Relaxed structures from a DFT study of a vacancy of Zr next to interstitial H in ZrSiO4 (I41/amd)

They can include metastable forms and reference structures, such as a clean host or a free molecule. Learned potentials proposed many of the starting structures, and made any amorphous part.

A periodic cell (HO120Si30Zr29, charge -1), relaxed in HSE06:
180
Lattice="-9.9233 3.3078 -8.9489 3.3078 9.9233 8.9489 9.9233 -3.3078 -8.9489" pbc="T T T"
O -0.382 1.759 -15.393
Si -0.091 0.209 -14.775
O 1.464 3.353 -14.265
O 1.19 0.108 -13.801
Zr 3.305 0.018 -13.414
Si 0.174 3.217 -13.398
O -3.313 2.06 -12.997
O 3.417 2.081 -12.96
O -0.129 4.476 -12.426
O 0.103 2.065 -12.253
Si -3.279 3.288 -11.949
Si 3.358 3.316 -11.915
O 2.097 -0.013 -11.507
O 4.526 -0.02 -11.501
O 2.091 6.603 -11.503
O -4.508 3.336 -10.882
O 2.108 3.352 -10.876
O -2.087 3.264 -10.844
O 4.542 3.302 -10.81
Zr -6.6 3.314 -10.456
Si 3.308 -0.008 -10.434
Zr -0.001 3.301 -10.431
Si 3.304 6.622 -10.428
O 6.608 -1.21 -10.019
O -0.007 1.215 -9.976
O 6.606 1.213 -10.018
O 0.004 5.395 -10.048
O -3.348 1.207 -9.357
O 3.276 1.217 -9.372
O -3.295 5.39 -9.372
O 3.317 5.41 -9.351
O 3.294 7.825 -9.33
Zr 3.316 3.308 -8.953
Si 0.005 6.61 -8.966
Si 6.597 0.002 -8.926
Zr -3.31 3.292 -8.947
O -7.838 3.369 -8.56
O -5.409 3.315 -8.536
O -1.214 3.315 -8.523
O 1.216 3.321 -8.534
O 5.389 3.314 -8.507
O 1.201 -0.004 -7.853
O 5.31 -0.009 -7.915
O -1.207 6.602 -7.887
O 1.224 6.616 -7.891
O 5.379 6.651 -7.881
O 7.701 0.015 -7.78
Zr 3.286 0.001 -7.453
Si -6.637 3.332 -7.468
Si 0.004 3.313 -7.452
Zr -3.295 6.606 -7.463
Zr 3.304 6.634 -7.459
Si 6.613 3.316 -7.447
O 3.294 9.15 -7.087
O -3.311 2.099 -7.04
O 3.296 2.118 -7.05
O -3.307 4.523 -7.038
O 3.308 4.565 -7.033
O 6.581 -2.131 -6.371
O 0.005 2.097 -6.383
O 6.597 2.111 -6.364
O -6.625 4.543 -6.388
O 0.012 4.532 -6.384
O 6.61 4.541 -6.381
O 0.022 8.689 -6.402
Zr 6.612 -0.027 -6.061
Si -3.311 3.307 -5.961
Si 3.31 3.329 -5.976
Zr 0.001 6.617 -5.961
Zr 6.619 6.635 -5.966
Zr -6.578 6.63 -5.928
O 4.53 0.006 -5.57
O -4.484 6.612 -5.558
O 2.111 6.704 -5.572
O 4.51 6.692 -5.58
O 8.898 -0.616 -5.546
O 2.096 -0.003 -5.541
O -2.073 6.613 -5.545
O -4.527 3.305 -4.889
O -2.092 3.312 -4.892
O 2.093 3.32 -4.908
O 4.524 3.314 -4.903
O 8.713 3.324 -4.891
O -2.104 9.899 -4.89
O 2.053 9.861 -4.759
Si 3.325 -0.005 -4.485
Zr -0.002 3.307 -4.453
Zr 6.63 3.298 -4.483
Si -3.286 6.614 -4.467
Si 3.315 6.655 -4.48
Zr -0.033 9.908 -4.442
O 0.003 1.201 -4.071
O 6.74 1.171 -4.104
O 0.031 5.403 -4.055
O 6.599 5.407 -4.063
O -0.018 7.821 -4.059
O 6.601 7.839 -4.059
O -6.474 7.854 -4.011
O -3.31 1.214 -3.388
O 3.321 1.213 -3.415
O -3.297 5.399 -3.398
O 3.309 5.412 -3.445
O 9.9 5.397 -3.408
O -3.308 7.831 -3.397
O 3.351 7.842 -3.384
Zr -3.294 3.31 -2.963
Zr 3.293 3.313 -3.015
Zr 9.917 3.299 -3.013
Si 0.01 6.614 -2.967
Si 6.606 6.62 -2.987
Zr -3.318 9.92 -2.979
Zr 3.299 9.91 -2.909
O -1.206 3.293 -2.567
O 1.222 3.258 -2.596
O 5.408 3.273 -2.584
O 7.833 3.306 -2.571
O -1.232 9.898 -2.549
O 1.201 9.906 -2.503
O -5.401 9.966 -2.545
O 1.233 -0.078 -1.97
O -1.222 6.617 -1.922
O 5.397 6.611 -1.91
O 7.823 6.619 -1.915
O 1.253 6.67 -1.942
Si 0.015 3.281 -1.465
Si 6.616 3.295 -1.501
Zr -3.28 6.611 -1.474
Zr 3.297 6.622 -1.493
Zr 9.913 6.623 -1.497
Si -0.026 9.887 -1.454
O 3.315 2.1 -1.093
O 3.336 4.529 -1.114
O 9.921 4.519 -1.084
O -3.33 8.72 -1.066
O -3.303 11.153 -1.071
O 3.32 8.708 -1.044
O 0.107 4.588 -0.572
O 0.021 1.968 -0.542
O 6.61 4.512 -0.429
O -0.03 8.686 -0.376
O 6.589 8.7 -0.413
Zr -0.01 0.043 -0.129
Si 3.354 3.324 -0.043
Zr 6.613 6.612 -0.004
Si -3.321 9.938 0.001
Si 3.295 9.919 0.031
Zr 0.002 6.498 0.065
O -2.111 6.632 0.418
O 2.122 6.612 0.406
O 4.539 6.602 0.422
O 8.703 6.596 0.414
O 11.127 6.648 0.383
H 1.254 3.748 0.948
O 4.533 3.291 1.053
O 2.142 3.366 1.062
O -2.12 9.939 1.088
O 2.079 9.925 1.091
Si 3.32 6.611 1.491
Si 9.929 6.603 1.479
Zr -0.016 9.906 1.497
O 6.616 5.391 1.909
O 0.029 5.464 1.883
O 6.611 7.823 1.912
O 0.008 7.903 1.981
O 3.339 5.406 2.576
O 3.305 7.83 2.556
O -3.341 12.041 2.56
Si 0.013 6.619 2.971
Si 6.609 6.608 2.982
Zr 3.295 9.922 2.983
O 1.213 9.948 3.419
O -1.23 9.96 3.415
O 1.216 6.607 4.083
O 5.4 6.624 4.061
Zr 3.307 6.604 4.474
Si -0.008 9.93 4.479
O 3.304 8.691 4.852
O 6.652 8.704 5.536
Si 3.312 9.896 5.926
O 2.084 9.852 6.982

A periodic cell (HO120Si30Zr29, charge -3), relaxed in HSE06:
180
Lattice="-9.9233 3.3078 -8.9489 3.3078 9.9233 8.9489 9.9233 -3.3078 -8.9489" pbc="T T T"
O 0.001 1.216 -15.999
Si -0.002 0.008 -14.92
O 1.225 3.265 -14.484
O 1.207 0.022 -13.841
Zr 3.294 -0.019 -13.417
Si -0.001 3.3 -13.426
O -3.32 2.11 -13.01
O 3.32 2.09 -13.004
O 0.016 4.519 -12.359
O -0.006 2.092 -12.345
Si -3.314 3.336 -11.95
Si 3.313 3.307 -11.934
O 2.089 0.023 -11.502
O 4.523 0.004 -11.513
O 2.088 6.613 -11.514
O 2.094 3.299 -10.865
O 4.526 3.317 -10.861
O -4.544 3.383 -10.901
O -2.083 3.382 -10.899
Zr -6.62 3.3 -10.45
Si 3.31 0.005 -10.438
Zr -0.004 3.302 -10.45
Si 3.3 6.618 -10.439
O 6.611 -1.214 -9.997
O 0.002 1.219 -10.039
O 6.597 1.212 -10.017
O 0.009 5.399 -10.021
O -3.306 1.352 -9.564
O 3.336 1.226 -9.374
O -3.307 5.397 -9.356
O 3.268 5.393 -9.38
O 3.272 7.842 -9.38
Zr -3.308 3.243 -9.003
Zr 3.309 3.311 -8.953
Si 0.005 0.009 -8.938
Si 6.608 0.006 -8.935
Si 0.002 6.61 -8.945
O -7.829 3.312 -8.531
O -5.4 3.305 -8.54
O -1.212 3.315 -8.544
O 1.215 3.305 -8.535
O 5.387 3.319 -8.528
O 1.298 -0.005 -7.954
O 5.299 6.612 -7.971
O 5.396 0.004 -7.863
O 7.824 -0.005 -7.868
O -1.219 6.611 -7.877
O 1.209 6.615 -7.866
Si -6.609 3.312 -7.461
Si -0.002 3.314 -7.463
Si 6.611 3.309 -7.463
Zr -3.306 6.596 -7.463
Zr 3.321 6.62 -7.452
Zr 3.289 -0.002 -7.449
O -3.27 2.12 -7.035
O 3.307 2.097 -7.039
O -3.32 4.504 -7.025
O 3.299 4.52 -7.041
O 3.304 8.716 -7.043
H -3.042 1.183 -6.932
O 6.606 -2.092 -6.383
O 0.02 2.124 -6.368
O 6.617 2.086 -6.399
O -6.6 4.534 -6.393
O -0.006 4.537 -6.398
O 6.596 4.503 -6.373
O -0.002 8.705 -6.385
Zr 6.609 0.005 -5.964
Si 3.31 3.31 -5.967
Zr -6.62 6.614 -5.964
Zr 0.012 6.615 -5.955
Zr 6.737 6.618 -6.03
Si -3.298 3.33 -5.928
O 2.07 -0.001 -5.572
O -4.523 6.61 -5.553
O 4.542 6.619 -5.578
O 4.51 0.006 -5.537
O 8.698 -0.036 -5.534
O -2.094 6.601 -5.55
O 2.103 6.616 -5.534
O -4.522 3.289 -4.881
O -2.085 3.311 -4.869
O 2.099 3.329 -4.89
O 4.522 3.292 -4.893
O 8.713 3.304 -4.869
O -2.093 9.917 -4.905
O 2.087 9.925 -4.907
Si 3.269 0.006 -4.49
Zr 0.015 3.303 -4.464
Zr 6.624 3.332 -4.479
Si -3.31 6.606 -4.476
Si 3.348 6.616 -4.488
Zr -0.003 9.926 -4.454
O 6.614 1.231 -4.086
O 0.004 5.401 -4.076
O -6.616 7.829 -4.058
O -0.002 7.825 -4.056
O 0.056 1.255 -4.012
O 6.566 5.375 -4.018
O 6.551 7.864 -4.011
O 3.269 1.221 -3.411
O -3.33 5.389 -3.41
O 3.35 5.398 -3.413
O 9.941 5.402 -3.365
O -3.309 7.828 -3.415
O 3.332 7.833 -3.413
O -3.308 1.221 -3.338
Si 0.005 0.01 -2.988
Zr -3.306 3.291 -2.955
Zr 3.312 3.314 -2.983
Zr 9.924 3.32 -2.99
Si 0.004 6.605 -2.976
Si 6.6 6.617 -2.988
Zr -3.295 9.925 -2.981
Zr 3.287 9.922 -2.974
O 5.398 3.283 -2.558
O 7.832 3.301 -2.554
O 1.224 3.352 -2.552
O -5.405 9.915 -2.559
O -1.218 9.949 -2.6
O 1.21 9.946 -2.602
O -1.211 3.335 -2.547
O -1.244 6.56 -1.956
O 1.252 6.564 -1.957
O 1.214 -0.005 -1.897
O 5.399 6.615 -1.889
O 7.822 6.608 -1.911
Si 6.614 3.295 -1.487
Si 0.007 3.353 -1.473
Zr -3.285 6.624 -1.495
Zr 3.294 6.624 -1.494
Zr 9.922 6.614 -1.498
Si -0.004 9.94 -1.478
O 3.299 2.091 -1.075
O 3.33 4.519 -1.076
O 9.923 4.522 -1.059
O -3.307 8.716 -1.096
O 3.3 8.717 -1.086
O -3.319 11.14 -1.098
O 0 8.596 -0.65
O 0.009 2.105 -0.431
O 0.002 4.546 -0.386
O 6.613 4.516 -0.419
O 6.644 8.704 -0.429
Zr -0.001 0.01 -0.007
Si 3.312 3.306 -0.003
Zr 6.612 6.615 -0.01
Si -3.326 9.929 0.003
Zr 0.002 6.76 0.068
O -2.118 6.598 0.398
O 2.119 6.591 0.403
O 4.536 6.619 0.431
O 8.705 6.608 0.421
O 11.137 6.621 0.424
O 2.104 3.303 1.075
O 4.529 3.305 1.068
O -2.196 9.948 1.113
O 2.18 9.965 1.12
Zr 0 3.325 1.483
Si 3.311 6.612 1.493
Si 9.92 6.615 1.495
O 6.614 5.385 1.909
O 0.001 7.727 1.875
O 6.621 7.818 1.906
O 0 5.295 2.01
O 3.308 5.389 2.562
O 3.32 7.811 2.579
O -3.332 12.044 2.58
Zr 3.19 9.927 2.926
Si 0.001 6.595 2.979
Si 6.611 6.604 2.978
O -1.333 9.965 3.628
O 1.299 10.013 3.585
O 1.214 6.609 4.077
O 5.401 6.603 4.055
Zr 3.301 6.635 4.479
Si -0.004 9.933 4.486
O 3.326 8.697 4.922
O 6.596 8.715 5.536
O 2.1 9.94 7.045

A periodic cell (HO120Si30Zr29, charge -1), relaxed in DD-r2SCAN (25.7% exact exchange):
180
Lattice="-9.8774 3.2925 -8.9279 3.2925 9.8774 8.9279 9.8774 -3.2925 -8.9279" pbc="T T T"
O -0.38 1.727 -15.367
Si -0.089 0.185 -14.745
O 1.451 3.33 -14.236
O 1.189 0.098 -13.78
Zr 3.293 0.014 -13.385
Si 0.167 3.194 -13.375
O -3.291 2.047 -12.964
O 3.4 2.068 -12.928
O -0.136 4.45 -12.411
O 0.1 2.05 -12.236
Si -3.26 3.27 -11.924
Si 3.342 3.298 -11.89
O 2.088 -0.014 -11.477
O 4.509 -0.022 -11.471
O 2.081 6.569 -11.475
O -4.486 3.319 -10.866
O 2.097 3.336 -10.861
O -2.075 3.245 -10.824
O 4.522 3.286 -10.793
Si 3.296 -0.008 -10.411
Zr -6.568 3.296 -10.435
Zr 0.001 3.281 -10.411
Si 3.289 6.589 -10.408
O 6.583 -1.21 -9.994
O -0.003 1.208 -9.951
O 6.581 1.205 -9.992
O 0.005 5.365 -10.024
O 3.264 1.213 -9.357
O -3.28 5.361 -9.357
O -3.33 1.198 -9.343
O 3.302 5.385 -9.335
O 3.279 7.791 -9.321
Si 6.578 -0.002 -8.909
Zr -3.293 3.273 -8.928
Zr 3.302 3.296 -8.933
Si 0.006 6.576 -8.948
O -7.806 3.35 -8.531
O -5.383 3.296 -8.515
O -1.208 3.296 -8.501
O 1.213 3.304 -8.512
O 5.365 3.296 -8.485
O 5.297 -0.012 -7.903
O -1.202 6.567 -7.877
O 1.22 6.583 -7.879
O 5.355 6.62 -7.869
O 1.202 -0.006 -7.842
O 7.681 0.009 -7.773
Si -6.605 3.312 -7.452
Zr 3.279 0.001 -7.438
Si 0.006 3.295 -7.437
Si 6.584 3.298 -7.432
Zr -3.28 6.573 -7.449
Zr 3.29 6.619 -7.441
O 3.278 9.071 -7.065
O -3.295 2.083 -7.021
O 3.284 2.108 -7.031
O -3.292 4.499 -7.019
O 3.294 4.548 -7.013
O 6.554 -2.124 -6.362
O 0.007 2.083 -6.377
O 6.569 2.097 -6.358
O -6.589 4.518 -6.379
O 0.013 4.508 -6.376
O 6.58 4.518 -6.374
O 0.022 8.645 -6.394
Zr 6.597 -0.03 -6.051
Si -3.294 3.287 -5.95
Si 3.296 3.316 -5.965
Zr 6.59 6.6 -5.955
Zr -6.547 6.595 -5.92
Zr 0.002 6.583 -5.949
O 4.519 0.005 -5.554
O 2.1 6.673 -5.553
O 4.493 6.661 -5.561
O 8.857 -0.633 -5.543
O 2.092 -0.005 -5.527
O -4.463 6.578 -5.544
O -2.062 6.579 -5.53
O -4.505 3.285 -4.885
O -2.079 3.293 -4.889
O 2.085 3.304 -4.904
O 4.506 3.298 -4.9
O 8.672 3.305 -4.888
O -2.092 9.851 -4.886
O 2.045 9.805 -4.756
Si 3.317 -0.007 -4.478
Zr 6.6 3.279 -4.475
Si -3.271 6.581 -4.46
Si 3.302 6.621 -4.47
Zr 0.001 3.289 -4.446
Zr -0.032 9.858 -4.434
O 0.006 1.193 -4.059
O 6.717 1.164 -4.093
O 6.57 5.377 -4.05
O 0.032 5.374 -4.041
O -6.445 7.815 -4.002
O -0.019 7.783 -4.047
O 6.574 7.8 -4.046
O -3.293 1.205 -3.389
O 3.31 1.206 -3.415
O -3.282 5.37 -3.398
O 3.296 5.382 -3.443
O 9.858 5.366 -3.408
O -3.292 7.793 -3.397
O 3.339 7.803 -3.38
Zr -3.276 3.291 -2.959
Zr 3.279 3.294 -3.01
Zr 9.871 3.278 -3.01
Si 0.011 6.581 -2.962
Si 6.578 6.585 -2.982
Zr -3.302 9.872 -2.975
Zr 3.286 9.86 -2.904
O 1.219 3.239 -2.588
O -1.2 3.273 -2.56
O 5.382 3.253 -2.574
O 7.798 3.288 -2.561
O -1.225 9.849 -2.54
O -5.374 9.917 -2.538
O 1.199 9.856 -2.494
O 1.23 -0.078 -1.971
O -1.216 6.586 -1.924
O 1.249 6.639 -1.944
O 5.374 6.577 -1.912
O 7.791 6.585 -1.918
Si 0.017 3.263 -1.465
Si 6.586 3.276 -1.499
Zr -3.264 6.578 -1.473
Zr 3.283 6.588 -1.49
Zr 9.87 6.588 -1.497
Si -0.024 9.837 -1.453
O 3.295 2.085 -1.085
O 3.317 4.505 -1.106
O 9.878 4.496 -1.079
O -3.315 8.676 -1.061
O -3.287 11.1 -1.066
O 3.308 8.664 -1.038
O 0.107 4.567 -0.582
O 0.025 1.96 -0.544
O 6.579 4.489 -0.435
O -0.028 8.64 -0.382
O 6.563 8.658 -0.419
Zr -0.009 0.04 -0.127
Si 3.33 3.305 -0.042
Zr 6.585 6.58 -0.006
Si -3.304 9.889 -0.002
Si 3.284 9.871 0.029
Zr 0.002 6.466 0.063
O -2.099 6.6 0.42
O 2.113 6.579 0.407
O 4.52 6.569 0.424
O 8.665 6.563 0.415
O 11.082 6.614 0.389
O 4.509 3.273 1.044
H 1.235 3.718 0.965
O 2.125 3.347 1.058
O -2.107 9.888 1.078
O 2.072 9.876 1.081
Si 3.306 6.578 1.486
Si 9.885 6.569 1.474
Zr -0.013 9.855 1.491
O 0.029 5.424 1.882
O 6.587 5.363 1.906
O 6.585 7.787 1.91
O 0.012 7.854 1.976
O 3.292 7.792 2.542
O -3.322 11.98 2.547
O 3.325 5.377 2.562
Si 0.015 6.576 2.961
Si 6.58 6.575 2.972
Zr 3.285 9.873 2.974
O -1.223 9.906 3.409
O 1.211 9.896 3.412
O 5.375 6.591 4.043
O 1.212 6.569 4.065
Zr 3.292 6.571 4.46
Si -0.005 9.878 4.465
O 3.292 8.647 4.845
O 6.625 8.66 5.515
Si 3.299 9.848 5.911
O 2.076 9.807 6.96

A periodic cell (HO120Si30Zr29, charge -3), relaxed in DD-r2SCAN (25.7% exact exchange):
180
Lattice="-9.8774 3.2925 -8.9279 3.2925 9.8774 8.9279 9.8774 -3.2925 -8.9279" pbc="T T T"
O 0 1.213 -15.956
Si -0.002 0.009 -14.885
O 1.22 3.252 -14.445
O 1.202 0.024 -13.813
Zr 3.278 -0.018 -13.386
Si -0.001 3.286 -13.394
O -3.304 2.1 -12.974
O 3.305 2.079 -12.968
O -0.006 2.082 -12.321
O 0.016 4.5 -12.334
Si -3.299 3.32 -11.921
Si 3.298 3.292 -11.905
O 2.077 0.023 -11.47
O 4.502 0.004 -11.48
O 2.079 6.583 -11.48
O -4.524 3.367 -10.879
O -2.073 3.366 -10.877
O 2.083 3.284 -10.844
O 4.507 3.301 -10.84
Si 3.294 0.005 -10.413
Zr -6.589 3.285 -10.425
Zr -0.004 3.287 -10.424
Si 3.287 6.587 -10.414
O 6.58 -1.21 -9.967
O -0.001 1.214 -10.01
O 6.565 1.207 -9.987
O 0.011 5.373 -9.991
O -3.292 1.344 -9.543
O 3.32 1.22 -9.356
O 3.257 5.368 -9.36
O 3.261 7.806 -9.361
O -3.291 5.37 -9.337
Zr -3.293 3.23 -8.977
Si -0.003 0.009 -8.917
Si 6.576 0.006 -8.913
Zr 3.294 3.295 -8.931
Si 0.004 6.58 -8.922
O -7.795 3.298 -8.505
O -5.375 3.292 -8.514
O -1.207 3.3 -8.517
O 1.211 3.29 -8.51
O 5.362 3.303 -8.502
O 5.285 6.581 -7.953
O 1.286 -0.006 -7.939
O 7.788 -0.003 -7.854
O -1.212 6.58 -7.862
O 1.208 6.585 -7.851
O 5.369 0.004 -7.849
Zr 3.271 -0.003 -7.432
Si -6.58 3.298 -7.443
Si -0.002 3.298 -7.445
Si 6.581 3.293 -7.444
Zr -3.29 6.563 -7.444
Zr 3.309 6.59 -7.434
O -3.264 2.102 -7.02
O 3.291 2.086 -7.017
O -3.301 4.478 -7.003
O 3.285 4.501 -7.019
O 3.29 8.676 -7.021
H -3.095 1.156 -6.938
O 6.575 -2.082 -6.373
O 0.022 2.113 -6.358
O 6.586 2.075 -6.387
O -6.57 4.515 -6.383
O -0.006 4.517 -6.388
O 6.566 4.483 -6.363
O -0.001 8.663 -6.374
Si 3.295 3.294 -5.952
Zr 6.705 6.587 -6.018
Zr 6.577 0.005 -5.949
Si -3.285 3.303 -5.916
Zr -6.589 6.584 -5.949
Zr 0.014 6.584 -5.94
O 2.058 -0.002 -5.555
O 4.525 6.589 -5.56
O 4.488 0.006 -5.519
O 8.657 -0.032 -5.516
O -4.502 6.577 -5.535
O -2.082 6.569 -5.531
O 2.095 6.585 -5.516
O -4.504 3.27 -4.874
O -2.076 3.288 -4.864
O 2.088 3.314 -4.882
O 4.502 3.276 -4.886
O 8.672 3.29 -4.862
O -2.082 9.871 -4.898
O 2.076 9.88 -4.9
Si 3.252 0.006 -4.479
Zr 0.014 3.287 -4.454
Zr 6.594 3.316 -4.468
Si -3.293 6.574 -4.465
Si 3.335 6.586 -4.478
Zr -0.003 9.88 -4.442
O 6.584 1.226 -4.07
O 0.004 5.375 -4.061
O 0.058 1.249 -3.998
O 6.539 5.351 -4.005
O -6.584 7.794 -4.042
O -0.001 7.789 -4.04
O 6.521 7.827 -3.998
O 3.252 1.216 -3.408
O -3.314 5.361 -3.407
O 3.337 5.372 -3.41
O 9.891 5.376 -3.36
O -3.293 7.791 -3.411
O 3.318 7.798 -3.41
O -3.293 1.215 -3.333
Si 0.006 0.01 -2.981
Zr 3.297 3.298 -2.975
Zr 9.879 3.304 -2.982
Si 0.005 6.573 -2.967
Si 6.57 6.586 -2.981
Zr -3.279 9.878 -2.973
Zr 3.271 9.877 -2.967
Zr -3.291 3.275 -2.948
O -1.213 9.903 -2.589
O 1.205 9.901 -2.591
O -1.206 3.321 -2.536
O 1.219 3.338 -2.539
O 5.372 3.267 -2.546
O 7.797 3.284 -2.541
O -5.377 9.868 -2.546
O -1.238 6.528 -1.954
O 1.247 6.532 -1.955
O 1.21 -0.004 -1.896
O 5.373 6.583 -1.889
O 7.787 6.578 -1.91
Si 0.006 3.34 -1.469
Si 6.584 3.279 -1.482
Zr -3.27 6.592 -1.49
Zr 3.279 6.593 -1.49
Zr 9.876 6.583 -1.494
Si -0.003 9.894 -1.473
O 3.284 2.081 -1.067
O 3.316 4.499 -1.068
O 9.879 4.502 -1.05
O -3.287 8.674 -1.087
O 3.282 8.675 -1.078
O -3.301 11.09 -1.09
O 0 8.556 -0.653
O 0.008 2.096 -0.434
O 0.002 4.529 -0.388
O 6.583 4.495 -0.422
O 6.612 8.663 -0.432
Zr 0 0.011 -0.007
Si 3.297 3.291 -0.002
Zr 6.582 6.583 -0.009
Si -3.299 9.883 0.004
Zr 0.003 6.727 0.072
O -2.107 6.564 0.404
O 2.109 6.558 0.408
O 4.517 6.587 0.435
O 8.664 6.577 0.427
O 11.087 6.59 0.429
O 2.093 3.288 1.067
O 4.51 3.288 1.062
O -2.174 9.906 1.107
O 2.161 9.918 1.113
Zr 0 3.312 1.48
Si 3.297 6.58 1.49
Si 9.875 6.584 1.492
O 6.584 5.358 1.91
O 0.001 7.701 1.876
O 6.591 7.782 1.907
O 0.001 5.279 2.008
O 3.294 5.363 2.551
O 3.307 7.775 2.568
O -3.319 11.988 2.569
Zr 3.175 9.88 2.917
Si 0.002 6.573 2.973
Si 6.582 6.572 2.972
O -1.322 9.926 3.619
O 1.297 9.962 3.588
O 5.376 6.571 4.041
O 1.21 6.581 4.063
Zr 3.287 6.604 4.469
Si -0.003 9.887 4.477
O 3.315 8.655 4.916
O 6.564 8.672 5.518
O 2.089 9.893 7.024

A periodic cell (HO120Si30Zr29, charge -1), relaxed in r2SCAN:
180
Lattice="-9.9343 3.3114 -8.9818 3.3114 9.9343 8.9818 9.9343 -3.3114 -8.9818" pbc="T T T"
O -0.376 1.734 -15.479
Si -0.089 0.187 -14.836
O 1.456 3.353 -14.329
O 1.197 0.098 -13.862
Zr 3.311 0.014 -13.466
Si 0.168 3.214 -13.455
O -3.313 2.057 -13.042
O 3.418 2.079 -13.006
O -0.137 4.478 -12.485
O 0.105 2.062 -12.308
Si -3.279 3.289 -11.996
Si 3.362 3.317 -11.961
O 2.1 -0.015 -11.547
O 4.536 -0.022 -11.54
O 2.092 6.606 -11.545
O -4.513 3.339 -10.931
O -2.085 3.263 -10.889
O 4.549 3.304 -10.858
O 2.108 3.356 -10.924
Si 3.315 -0.009 -10.474
Zr -6.606 3.316 -10.498
Zr 0.001 3.3 -10.473
Si 3.308 6.627 -10.471
O 6.622 -1.217 -10.055
O 6.619 1.213 -10.053
O 0.005 5.396 -10.085
O -0.003 1.216 -10.011
O -3.35 1.205 -9.399
O 3.283 1.22 -9.413
O -3.298 5.391 -9.413
O 3.322 5.415 -9.391
O 3.298 7.837 -9.378
Si 6.616 -0.001 -8.962
Zr -3.312 3.291 -8.982
Zr 3.321 3.314 -8.986
Si 0.006 6.614 -9.002
O -5.413 3.315 -8.566
O -1.216 3.315 -8.552
O 1.221 3.323 -8.563
O -7.851 3.37 -8.583
O 5.395 3.315 -8.537
O 5.327 -0.012 -7.95
O 1.209 -0.006 -7.889
O -1.21 6.605 -7.924
O 1.228 6.622 -7.926
O 5.385 6.659 -7.916
O 7.73 0.011 -7.821
Zr 3.297 0.001 -7.482
Si -6.643 3.332 -7.496
Si 0.006 3.314 -7.482
Si 6.622 3.317 -7.477
Zr -3.3 6.61 -7.494
Zr 3.309 6.655 -7.486
O -3.313 2.094 -7.063
O 3.302 2.119 -7.074
O -3.311 4.526 -7.062
O 3.313 4.575 -7.057
O 3.299 9.122 -7.108
O 6.59 -2.135 -6.401
O 0.007 2.094 -6.414
O 6.608 2.108 -6.396
O -6.628 4.546 -6.417
O 0.014 4.535 -6.414
O 6.618 4.545 -6.412
O 0.022 8.694 -6.432
Zr 6.635 -0.03 -6.088
Si -3.313 3.306 -5.986
Si 3.315 3.335 -6.001
Zr -6.587 6.634 -5.955
Zr 0.002 6.621 -5.985
Zr 6.629 6.639 -5.99
O 8.897 -0.631 -5.568
O 2.103 -0.005 -5.56
O 4.545 0.005 -5.589
O -4.491 6.615 -5.578
O -2.073 6.617 -5.564
O 2.111 6.711 -5.587
O 4.52 6.699 -5.596
O -4.531 3.304 -4.914
O -2.09 3.311 -4.917
O 2.096 3.323 -4.933
O 4.533 3.316 -4.929
O 8.722 3.325 -4.918
O -2.103 9.907 -4.915
O 2.056 9.862 -4.785
Si 3.336 -0.007 -4.505
Zr 0.001 3.308 -4.473
Zr 6.639 3.298 -4.502
Si -3.291 6.619 -4.487
Si 3.321 6.659 -4.498
Zr -0.032 9.915 -4.461
O 0.006 1.201 -4.083
O 6.756 1.171 -4.118
O 0.032 5.403 -4.066
O 6.608 5.408 -4.076
O -0.019 7.828 -4.071
O 6.612 7.846 -4.071
O -6.482 7.86 -4.027
O 3.315 5.412 -3.464
O -3.311 1.213 -3.408
O 3.329 1.214 -3.435
O -3.301 5.4 -3.418
O 9.915 5.396 -3.428
O -3.312 7.839 -3.417
O 3.358 7.849 -3.401
Zr -3.295 3.31 -2.977
Zr 3.298 3.313 -3.028
Zr 9.928 3.297 -3.028
Si 0.011 6.618 -2.98
Si 6.616 6.623 -3
Zr -3.32 9.929 -2.993
Zr 3.305 9.917 -2.922
O -1.208 3.293 -2.574
O 1.227 3.257 -2.602
O 5.412 3.272 -2.591
O 7.844 3.308 -2.578
O -1.233 9.904 -2.556
O -5.404 9.974 -2.554
O 1.207 9.912 -2.51
O 1.239 -0.078 -1.982
O 1.257 6.675 -1.954
O -1.223 6.622 -1.934
O 5.404 6.615 -1.923
O 7.837 6.623 -1.929
Si 0.016 3.282 -1.473
Si 6.624 3.295 -1.508
Zr -3.283 6.616 -1.482
Zr 3.302 6.626 -1.5
Zr 9.927 6.627 -1.505
Si -0.024 9.893 -1.462
O 3.315 2.097 -1.093
O 3.337 4.532 -1.114
O 9.934 4.523 -1.086
O -3.334 8.725 -1.068
O -3.305 11.165 -1.073
O 3.328 8.713 -1.045
O 0.107 4.59 -0.578
O 0.022 1.972 -0.542
O 6.617 4.516 -0.437
O -0.027 8.689 -0.384
O 6.601 8.707 -0.421
Zr -0.009 0.04 -0.127
Si 3.35 3.324 -0.043
Zr 6.623 6.617 -0.006
Si -3.323 9.947 -0.002
Si 3.303 9.928 0.029
Zr 0.003 6.502 0.064
O -2.11 6.638 0.422
O 2.124 6.617 0.41
O 4.547 6.607 0.426
O 8.714 6.6 0.417
O 11.146 6.652 0.391
H 1.243 3.749 0.96
O 4.535 3.291 1.051
O 2.135 3.363 1.063
O -2.118 9.945 1.085
O 2.083 9.933 1.088
Si 3.325 6.616 1.495
Si 9.942 6.607 1.483
Zr -0.013 9.911 1.5
O 6.625 5.393 1.917
O 0.029 5.451 1.893
O 6.623 7.832 1.921
O 0.012 7.9 1.987
O 3.344 5.407 2.578
O 3.31 7.838 2.559
O -3.34 12.048 2.563
Si 0.015 6.613 2.978
Si 6.618 6.613 2.99
Zr 3.304 9.93 2.992
O -1.23 9.964 3.429
O 1.219 9.953 3.432
O 1.22 6.606 4.089
O 5.406 6.629 4.068
Zr 3.311 6.608 4.487
Si -0.005 9.935 4.493
O 3.311 8.696 4.874
O 6.664 8.709 5.549
Si 3.318 9.904 5.947
O 2.087 9.863 7.003
